Relaxed structures from a DFT study of SiH3SiH2SiH2 adsorbed on Sc/Si-terminated ScSi(010) (axes c < a < b)

They can include metastable forms and reference structures, such as a clean host or a free molecule. Learned potentials proposed many of the starting structures, and made any amorphous part.

A slab (H7Sc32Si35), relaxed in rev-vdW-DF2 with the first 32 atoms held:
74
Lattice="10.8048 0 0 -0.896 10.7675 0 0 0 25" pbc="T T F"
Sc 0.619 0.673 6
Sc 6.022 0.673 6
Sc 3.096 3.365 6
Sc 8.499 3.365 6
Sc 0.171 6.057 6
Sc 5.574 6.057 6
Sc 2.648 8.749 6
Sc 8.051 8.749 6
Si 3.321 0.673 6.562
Si 8.723 0.673 6.562
Si 0.395 3.365 6.562
Si 5.798 3.365 6.562
Si 2.873 6.057 6.562
Si 8.275 6.057 6.562
Si -0.053 8.749 6.562
Si 5.35 8.749 6.562
Si 4.559 2.019 8.182
Si 9.961 2.019 8.182
Si 1.634 4.711 8.182
Si 7.036 4.711 8.182
Si 4.111 7.403 8.182
Si 9.514 7.403 8.182
Si 1.186 10.095 8.182
Si 6.588 10.095 8.182
Sc 1.858 2.019 8.744
Sc 7.26 2.019 8.744
Sc 4.335 4.711 8.744
Sc 9.738 4.711 8.744
Sc 1.41 7.403 8.744
Sc 6.812 7.403 8.744
Sc 3.887 10.095 8.744
Sc 9.289 10.095 8.744
Sc 4.568 2.001 10.939
Sc 9.943 2.041 10.938
Sc 7.048 4.714 10.939
Sc 4.113 7.393 10.939
Sc 9.514 7.427 10.947
Sc 1.182 10.073 10.939
Sc 6.589 10.093 10.938
Sc 1.632 4.719 10.96
Si 1.815 1.975 11.422
Si 7.259 2.023 11.521
Si 4.369 4.731 11.471
Si 9.734 4.731 11.52
Si 1.411 7.403 11.507
Si 6.814 7.405 11.508
Si 3.894 10.071 11.498
Si 9.285 10.111 11.501
Si 3.109 3.308 12.912
Si 0.597 0.726 13.086
Si 0.127 6.141 13.13
Si 2.673 8.689 13.124
Si 6.03 0.649 13.156
Si 8.499 3.38 13.181
Si 5.578 6.054 13.171
Si 8.065 8.765 13.173
Sc 3.293 0.62 13.593
Sc 8.734 0.681 13.603
Sc 8.263 6.074 13.606
Sc 5.354 8.732 13.601
Sc 5.75 3.346 13.659
Sc 0.476 3.45 13.694
Sc 2.817 5.94 13.712
Sc -0.004 8.892 13.729
H 1.656 4.653 14.809
Si 3.297 3.704 15.253
H 4.8 3.208 15.563
H 0.408 2.649 15.692
H 3.486 5.158 15.798
Si 1.175 10.663 15.938
H -0.245 10.051 15.966
Si 1.753 2.23 16.329
H 1.768 10.145 17.227
H 1.538 2.716 17.739

A slab (H7Sc32Si35), relaxed in rev-vdW-DF2 with the first 32 atoms held:
74
Lattice="10.8048 0 0 -0.896 10.7675 0 0 0 25" pbc="T T F"
Sc 0.619 0.673 6
Sc 6.022 0.673 6
Sc 3.096 3.365 6
Sc 8.499 3.365 6
Sc 0.171 6.057 6
Sc 5.574 6.057 6
Sc 2.648 8.749 6
Sc 8.051 8.749 6
Si 3.321 0.673 6.562
Si 8.723 0.673 6.562
Si 0.395 3.365 6.562
Si 5.798 3.365 6.562
Si 2.873 6.057 6.562
Si 8.275 6.057 6.562
Si -0.053 8.749 6.562
Si 5.35 8.749 6.562
Si 4.559 2.019 8.182
Si 9.961 2.019 8.182
Si 1.634 4.711 8.182
Si 7.036 4.711 8.182
Si 4.111 7.403 8.182
Si 9.514 7.403 8.182
Si 1.186 10.095 8.182
Si 6.588 10.095 8.182
Sc 1.858 2.019 8.744
Sc 7.26 2.019 8.744
Sc 4.335 4.711 8.744
Sc 9.738 4.711 8.744
Sc 1.41 7.403 8.744
Sc 6.812 7.403 8.744
Sc 3.887 10.095 8.744
Sc 9.289 10.095 8.744
Sc 4.563 2.019 10.941
Sc 9.961 2.02 10.943
Sc 1.623 4.716 10.927
Sc 7.033 4.703 10.948
Sc 4.114 7.405 10.936
Sc 9.516 7.403 10.939
Sc 1.19 10.096 10.942
Sc 6.595 10.089 10.933
Si 1.856 2.022 11.496
Si 7.263 2.017 11.505
Si 4.333 4.713 11.49
Si 9.732 4.707 11.511
Si 1.411 7.404 11.499
Si 6.812 7.392 11.497
Si 3.893 10.093 11.499
Si 9.296 10.097 11.496
Si 6.041 0.658 13.125
Si 3.074 3.39 13.08
Si 2.652 8.754 13.149
Si 0.624 0.675 13.152
Si 8.486 3.361 13.171
Si 5.572 6.044 13.153
Si 0.171 6.059 13.154
Si 8.056 8.744 13.156
Sc 3.344 0.701 13.638
Sc 8.73 0.666 13.583
Sc 0.41 3.369 13.634
Sc 2.87 6.055 13.598
Sc 8.269 6.055 13.588
Sc 5.356 8.74 13.579
Sc -0.046 8.755 13.586
Sc 5.736 3.329 13.674
H 0.847 3.204 15.725
H 4.988 3.385 15.69
H 3.018 6.448 15.694
Si 4.003 2.185 15.911
Si 2.104 3.439 16.572
Si 2.276 5.765 16.836
H 0.998 6.526 16.99
H 4.568 1.774 17.261
H 1.558 2.98 17.901
H 3.176 6.087 17.987

A slab (H7Sc32Si35), relaxed in rev-vdW-DF2 with the first 32 atoms held:
74
Lattice="10.8048 0 0 -0.896 10.7675 0 0 0 25" pbc="T T F"
Sc 0.619 0.673 6
Sc 6.022 0.673 6
Sc 3.096 3.365 6
Sc 8.499 3.365 6
Sc 0.171 6.057 6
Sc 5.574 6.057 6
Sc 2.648 8.749 6
Sc 8.051 8.749 6
Si 3.321 0.673 6.562
Si 8.723 0.673 6.562
Si 0.395 3.365 6.562
Si 5.798 3.365 6.562
Si 2.873 6.057 6.562
Si 8.275 6.057 6.562
Si -0.053 8.749 6.562
Si 5.35 8.749 6.562
Si 4.559 2.019 8.182
Si 9.961 2.019 8.182
Si 1.634 4.711 8.182
Si 7.036 4.711 8.182
Si 4.111 7.403 8.182
Si 9.514 7.403 8.182
Si 1.186 10.095 8.182
Si 6.588 10.095 8.182
Sc 1.858 2.019 8.744
Sc 7.26 2.019 8.744
Sc 4.335 4.711 8.744
Sc 9.738 4.711 8.744
Sc 1.41 7.403 8.744
Sc 6.812 7.403 8.744
Sc 3.887 10.095 8.744
Sc 9.289 10.095 8.744
Sc 9.934 2.026 10.923
Sc 1.619 4.73 10.939
Sc 4.125 7.407 10.929
Sc 1.193 10.082 10.948
Sc 6.602 10.082 10.929
Sc 4.561 2.017 10.96
Sc 7.038 4.699 10.952
Sc 9.531 7.412 10.957
Si 1.806 1.99 11.421
Si 7.259 2.016 11.508
Si 4.358 4.74 11.473
Si 9.73 4.723 11.525
Si 1.416 7.407 11.528
Si 6.832 7.39 11.507
Si 3.9 10.08 11.489
Si 9.298 10.095 11.499
Si 3.036 3.38 12.922
Si 6.065 0.627 13.107
Si 0.612 0.709 13.081
Si 2.68 8.736 13.133
Si 8.463 3.365 13.176
Si 5.591 6.042 13.166
Si 0.164 6.098 13.188
Si 8.084 8.746 13.174
Sc 3.352 0.711 13.627
Sc 8.746 0.666 13.586
Sc 0.383 3.358 13.627
Sc 2.89 6.027 13.646
Sc 8.271 6.058 13.62
Sc 5.372 8.727 13.588
Sc 5.665 3.268 13.742
Sc 0.01 8.884 13.743
H 4.339 2.023 14.884
Si 3.424 3.643 15.267
H 2.923 5.159 15.549
H 0.45 2.895 15.705
H 4.897 3.908 15.764
Si 2.057 0.015 15.948
H -0.246 10.139 15.971
Si 1.75 2.347 16.347
H 1.747 10.296 17.255
H 1.514 2.848 17.749

A slab (H7Sc32Si35), relaxed in rev-vdW-DF2 with the first 32 atoms held:
74
Lattice="10.8048 0 0 -0.896 10.7675 0 0 0 25" pbc="T T F"
Sc 0.619 0.673 6
Sc 6.022 0.673 6
Sc 3.096 3.365 6
Sc 8.499 3.365 6
Sc 0.171 6.057 6
Sc 5.574 6.057 6
Sc 2.648 8.749 6
Sc 8.051 8.749 6
Si 3.321 0.673 6.562
Si 8.723 0.673 6.562
Si 0.395 3.365 6.562
Si 5.798 3.365 6.562
Si 2.873 6.057 6.562
Si 8.275 6.057 6.562
Si -0.053 8.749 6.562
Si 5.35 8.749 6.562
Si 4.559 2.019 8.182
Si 9.961 2.019 8.182
Si 1.634 4.711 8.182
Si 7.036 4.711 8.182
Si 4.111 7.403 8.182
Si 9.514 7.403 8.182
Si 1.186 10.095 8.182
Si 6.588 10.095 8.182
Sc 1.858 2.019 8.744
Sc 7.26 2.019 8.744
Sc 4.335 4.711 8.744
Sc 9.738 4.711 8.744
Sc 1.41 7.403 8.744
Sc 6.812 7.403 8.744
Sc 3.887 10.095 8.744
Sc 9.289 10.095 8.744
Sc 4.571 2.03 10.946
Sc 9.973 2.008 10.928
Sc 1.644 4.723 10.947
Sc 7.049 4.699 10.936
Sc 4.101 7.412 10.935
Sc 9.501 7.391 10.94
Sc 1.172 10.109 10.926
Sc 6.577 10.083 10.949
Si 1.868 2.035 11.505
Si 7.269 2.003 11.506
Si 4.339 4.712 11.501
Si 9.753 4.704 11.5
Si 1.394 7.412 11.504
Si 6.81 7.399 11.495
Si 3.877 10.105 11.506
Si 9.273 10.08 11.506
Si 8.538 3.331 13.112
Si 5.575 6.058 13.071
Si 2.612 8.782 13.116
Si 0.615 0.676 13.157
Si 6.021 0.667 13.159
Si 3.114 3.387 13.158
Si 0.166 6.058 13.151
Si 8.03 8.725 13.156
Sc 3.313 0.693 13.595
Sc 8.723 0.651 13.608
Sc 0.414 3.37 13.606
Sc -0.074 8.751 13.596
Sc 5.854 3.403 13.673
Sc 8.234 5.989 13.671
Sc 2.932 6.151 13.692
Sc 5.263 8.665 13.707
H 7.938 5.844 15.725
H 2.877 6.209 15.661
H 5.306 8.565 15.689
Si 4.106 7.375 15.889
Si 6.891 4.704 15.969
H 3.24 8.243 16.76
H 7.752 3.91 16.931
Si 5.396 5.98 17.282
H 4.486 5.029 18.003
H 6.125 6.782 18.321

A slab (H7Sc32Si35), relaxed in rev-vdW-DF2 with the first 32 atoms held:
74
Lattice="10.8048 0 0 -0.896 10.7675 0 0 0 25" pbc="T T F"
Sc 0.619 0.673 6
Sc 6.022 0.673 6
Sc 3.096 3.365 6
Sc 8.499 3.365 6
Sc 0.171 6.057 6
Sc 5.574 6.057 6
Sc 2.648 8.749 6
Sc 8.051 8.749 6
Si 3.321 0.673 6.562
Si 8.723 0.673 6.562
Si 0.395 3.365 6.562
Si 5.798 3.365 6.562
Si 2.873 6.057 6.562
Si 8.275 6.057 6.562
Si -0.053 8.749 6.562
Si 5.35 8.749 6.562
Si 4.559 2.019 8.182
Si 9.961 2.019 8.182
Si 1.634 4.711 8.182
Si 7.036 4.711 8.182
Si 4.111 7.403 8.182
Si 9.514 7.403 8.182
Si 1.186 10.095 8.182
Si 6.588 10.095 8.182
Sc 1.858 2.019 8.744
Sc 7.26 2.019 8.744
Sc 4.335 4.711 8.744
Sc 9.738 4.711 8.744
Sc 1.41 7.403 8.744
Sc 6.812 7.403 8.744
Sc 3.887 10.095 8.744
Sc 9.289 10.095 8.744
Sc 4.55 2.022 10.938
Sc 9.951 2.002 10.932
Sc 1.642 4.716 10.943
Sc 4.114 7.401 10.922
Sc 1.17 10.1 10.933
Sc 6.585 10.088 10.93
Sc 7.034 4.708 10.952
Sc 9.519 7.403 10.96
Si 1.85 2.017 11.523
Si 7.247 2.009 11.496
Si 4.339 4.704 11.514
Si 9.748 4.712 11.485
Si 1.415 7.408 11.471
Si 6.817 7.402 11.519
Si 3.878 10.096 11.464
Si 9.278 10.094 11.524
Si 8.506 3.339 13.041
Si 5.993 0.646 13.087
Si 0.226 6.07 13.131
Si 5.542 6.079 13.13
Si 2.634 8.755 13.139
Si 0.609 0.658 13.162
Si 3.116 3.367 13.173
Si 8.028 8.762 13.162
Sc 3.333 0.666 13.596
Sc 0.371 3.39 13.64
Sc 2.866 6.072 13.586
Sc -0.072 8.709 13.616
Sc 5.324 8.769 13.586
Sc 8.666 0.718 13.724
Sc 5.869 3.37 13.747
Sc 8.281 6.006 13.714
H 6.97 4.913 15.169
H 9.311 6.571 15.3
H 5.808 2.303 15.522
H -0.118 3.504 15.567
Si 9.954 4.983 15.587
Si 7.308 1.919 15.909
Si 7.835 4.208 16.295
H -0.015 5.552 16.694
H 6.873 1.483 17.297
H 7.251 4.928 17.484
